Relaxed crystal structures

Pb2TiSnO6 (I4mm), relaxed in r2SCAN:
{"group": "I4mm", "cell": {"a": 5.666, "c": 8.106}, "sites": [["Pb", "4b", 0, 0.5, 0.25], ["Ti", "2a", 0, 0, 0.0252], ["Sn", "2a", 0, 0, 0.5264], ["O", "8c", 0.2449, 0.2449, 0.0497], ["O", "2a", 0, 0, 0.7942], ["O", "2a", 0, 0, 0.2807]]}

Bi2ZnTiO6 (I4mm), relaxed in r2SCAN:
{"group": "I4mm", "cell": {"a": 5.287, "c": 9.525}, "sites": [["Bi", "4b", 0, 0.5, 0.25], ["Ti", "2a", 0, 0, 0.0512], ["Zn", "2a", 0, 0, 0.5186], ["O", "8c", 0.2497, 0.2497, 0.1096], ["O", "2a", 0, 0, 0.8658], ["O", "2a", 0, 0, 0.3211]]}

Ti2SnO5 (Pmmn), relaxed in r2SCAN:
{"group": "Pmmn", "origin": 2, "cell": {"a": 3.76, "b": 11.594, "c": 4.716}, "sites": [["Sn", "2a", 0.25, 0.25, 0.1594], ["Ti", "4e", 0.25, 0.592, 0.3774], ["O", "2b", 0.25, 0.75, 0.5144], ["O", "4e", 0.25, 0.0764, 0.493], ["O", "4e", 0.25, 0.6086, 0.0208]]}

Pb2HfTiO6 (P4mm), relaxed in r2SCAN:
{"group": "P4mm", "cell": {"a": 5.646, "c": 4.256}, "sites": [["Pb", "2c", 0.5, 0, 0], ["Ti", "1a", 0, 0, 0.5469], ["Hf", "1b", 0.5, 0.5, 0.5628], ["O", "4d", 0.2426, 0.2426, 0.6363], ["O", "1a", 0, 0, 0.1361], ["O", "1b", 0.5, 0.5, 0.0976]]}
